Relaxed crystal structures

ZrNiGa2 (I4mm), relaxed in r2SCAN:
{"group": "I4mm", "cell": {"a": 12.297, "c": 8.072}, "sites": [["Zr", "2a", 0, 0, 0], ["Zr", "2a", 0, 0, 0.4378], ["Zr", "8c", 0.2033, 0.2033, 0.5689], ["Zr", "8d", 0.2863, 0, 0.0603], ["Ni", "4b", 0, 0.5, 0.3313], ["Ni", "8c", 0.1626, 0.1626, 0.9038], ["Ni", "8d", 0.2175, 0, 0.4161], ["Ga", "8c", 0.1343, 0.1343, 0.2214], ["Ga", "8d", 0.1586, 0, 0.7279], ["Ga", "8d", 0.3824, 0, 0.5798], ["Ga", "16e", 0.1407, 0.3522, 0.317]]}

YZrNi2 (Pmmn), relaxed in r2SCAN:
{"group": "Pmmn", "origin": 2, "cell": {"a": 3.5, "b": 4.2, "c": 9.943}, "sites": [["Y", "2a", 0.25, 0.25, 0.88], ["Zr", "2b", 0.25, 0.75, 0.6039], ["Ni", "2a", 0.25, 0.25, 0.1964], ["Ni", "2b", 0.25, 0.75, 0.3457]]}

YZrSi2 (Pmmn), relaxed in r2SCAN:
{"group": "Pmmn", "origin": 2, "cell": {"a": 4.009, "b": 3.813, "c": 10.255}, "sites": [["Y", "2a", 0.25, 0.25, 0.8873], ["Zr", "2b", 0.25, 0.75, 0.6053], ["Si", "2a", 0.25, 0.25, 0.1841], ["Si", "2b", 0.25, 0.75, 0.3392]]}

ZrGeSi2 (Cmcm), relaxed in r2SCAN:
{"group": "Cmcm", "cell": {"a": 3.63, "b": 21.884, "c": 3.72}, "sites": [["Zr", "4c", 0, 0.8471, 0.25], ["Ge", "4c", 0, 0.6038, 0.25], ["Si", "4c", 0, 0.0327, 0.25], ["Si", "4c", 0, 0.249, 0.25]]}

ZrGeSi (Cmcm), no spin, relaxed in r2SCAN:
{"group": "Cmcm", "cell": {"a": 3.737, "b": 15.138, "c": 3.717}, "sites": [["Zr", "4c", 0, 0.1094, 0.25], ["Si", "4c", 0, 0.7499, 0.25], ["Ge", "4c", 0, 0.4421, 0.25]]}

ZrGeSi2 (Cmcm), relaxed in r2SCAN:
{"group": "Cmcm", "cell": {"a": 3.747, "b": 103.59, "c": 3.754}, "sites": [["Zr", "4c", 0, 0.9158, 0.25], ["Zr", "4c", 0, 0.6265, 0.25], ["Zr", "4c", 0, 0.3438, 0.25], ["Zr", "4c", 0, 0.1989, 0.25], ["Zr", "4c", 0, 0.7713, 0.25], ["Ge", "4c", 0, 0.105, 0.25], ["Ge", "4c", 0, 0.3949, 0.25], ["Ge", "4c", 0, 0.8225, 0.25], ["Ge", "4c", 0, 0.6776, 0.25], ["Ge", "4c", 0, 0.25, 0.25], ["Si", "4c", 0, 0.0067, 0.25], ["Si", "4c", 0, 0.5201, 0.25], ["Si", "4c", 0, 0.4665, 0.25], ["Si", "4c", 0, 0.9531, 0.25], ["Si", "4c", 0, 0.0604, 0.25], ["Si", "4c", 0, 0.5747, 0.25], ["Si", "4c", 0, 0.866, 0.25], ["Si", "4c", 0, 0.1486, 0.25], ["Si", "4c", 0, 0.2935, 0.25], ["Si", "4c", 0, 0.7211, 0.25]]}

ZrSi3 (Cmcm), no spin, relaxed in r2SCAN:
{"group": "Cmcm", "cell": {"a": 3.595, "b": 21.593, "c": 3.701}, "sites": [["Zr", "4c", 0, 0.849, 0.25], ["Si", "4c", 0, 0.6036, 0.25], ["Si", "4c", 0, 0.0339, 0.25], ["Si", "4c", 0, 0.2489, 0.25]]}

ZrGaSi2 (Cmcm), relaxed in r2SCAN:
{"group": "Cmcm", "cell": {"a": 3.783, "b": 100.625, "c": 3.791}, "sites": [["Zr", "4c", 0, 0.9184, 0.25], ["Zr", "4c", 0, 0.6264, 0.25], ["Zr", "4c", 0, 0.3455, 0.25], ["Zr", "4c", 0, 0.1997, 0.25], ["Zr", "4c", 0, 0.7726, 0.25], ["Ga", "4c", 0, 0.1039, 0.25], ["Ga", "4c", 0, 0.3954, 0.25], ["Ga", "4c", 0, 0.8225, 0.25], ["Ga", "4c", 0, 0.6767, 0.25], ["Ga", "4c", 0, 0.2496, 0.25], ["Si", "4c", 0, 0.0068, 0.25], ["Si", "4c", 0, 0.5205, 0.25], ["Si", "4c", 0, 0.4658, 0.25], ["Si", "4c", 0, 0.9522, 0.25], ["Si", "4c", 0, 0.0611, 0.25], ["Si", "4c", 0, 0.5771, 0.25], ["Si", "4c", 0, 0.8674, 0.25], ["Si", "4c", 0, 0.149, 0.25], ["Si", "4c", 0, 0.2947, 0.25], ["Si", "4c", 0, 0.7219, 0.25]]}

ZrGaSi (Cmcm), no spin, relaxed in r2SCAN:
{"group": "Cmcm", "cell": {"a": 3.815, "b": 14.714, "c": 3.728}, "sites": [["Zr", "4c", 0, 0.0954, 0.25], ["Ga", "4c", 0, 0.7512, 0.25], ["Si", "4c", 0, 0.443, 0.25]]}

ZrGaSi2 (Cmcm), no spin, relaxed in r2SCAN:
{"group": "Cmcm", "cell": {"a": 3.748, "b": 100.998, "c": 3.836}, "sites": [["Zr", "4c", 0, 0.9169, 0.25], ["Zr", "4c", 0, 0.6248, 0.25], ["Zr", "4c", 0, 0.3438, 0.25], ["Zr", "4c", 0, 0.1978, 0.25], ["Zr", "4c", 0, 0.7708, 0.25], ["Si", "4c", 0, 0.1043, 0.25], ["Si", "4c", 0, 0.3953, 0.25], ["Si", "4c", 0, 0.8228, 0.25], ["Si", "4c", 0, 0.6768, 0.25], ["Si", "4c", 0, 0.2498, 0.25], ["Si", "4c", 0, 0.0067, 0.25], ["Si", "4c", 0, 0.5205, 0.25], ["Si", "4c", 0, 0.466, 0.25], ["Si", "4c", 0, 0.9525, 0.25], ["Ga", "4c", 0, 0.061, 0.25], ["Si", "4c", 0, 0.5773, 0.25], ["Ga", "4c", 0, 0.8671, 0.25], ["Ga", "4c", 0, 0.1485, 0.25], ["Ga", "4c", 0, 0.2943, 0.25], ["Ga", "4c", 0, 0.7214, 0.25]]}

CeZrNi2 (Pmmn), relaxed in r2SCAN:
{"group": "Pmmn", "origin": 2, "cell": {"a": 3.347, "b": 4.161, "c": 10.496}, "sites": [["Ce", "2a", 0.25, 0.25, 0.8775], ["Zr", "2b", 0.25, 0.75, 0.601], ["Ni", "2a", 0.25, 0.25, 0.1926], ["Ni", "2b", 0.25, 0.75, 0.3478]]}

YZrNi2 (P21/m), relaxed in r2SCAN:
{"group": "P2_1/m", "cell": {"a": 7.019, "b": 4.279, "c": 5.123, "beta": 108.8}, "sites": [["Y", "2e", 0.0732, 0.25, 0.2746], ["Zr", "2e", 0.5635, 0.25, 0.2827], ["Ni", "2e", 0.2517, 0.25, 0.8478], ["Ni", "2e", 0.6756, 0.25, 0.8409]]}

YZrNi2 (P21/m), relaxed in r2SCAN:
{"group": "P2_1/m", "cell": {"a": 14.036, "b": 4.168, "c": 5.288, "beta": 109.74}, "sites": [["Y", "2e", 0.174, 0.25, 0.2715], ["Y", "2e", 0.9005, 0.25, 0.283], ["Zr", "2e", 0.4186, 0.25, 0.2793], ["Zr", "2e", 0.6473, 0.25, 0.2764], ["Ni", "2e", 0.9825, 0.25, 0.8655], ["Ni", "2e", 0.7033, 0.25, 0.8378], ["Ni", "2e", 0.4798, 0.25, 0.8368], ["Ni", "2e", 0.2576, 0.25, 0.8441]]}

YZrNi2 (Pmn21), relaxed in r2SCAN:
{"group": "Pmn2_1", "cell": {"a": 4.262, "b": 6.653, "c": 5.133}, "sites": [["Y", "2a", 0, 0.9303, 0.132], ["Zr", "2a", 0, 0.4363, 0.3467], ["Ni", "2a", 0, 0.7515, 0.6323], ["Ni", "2a", 0, 0.3204, 0.8485]]}
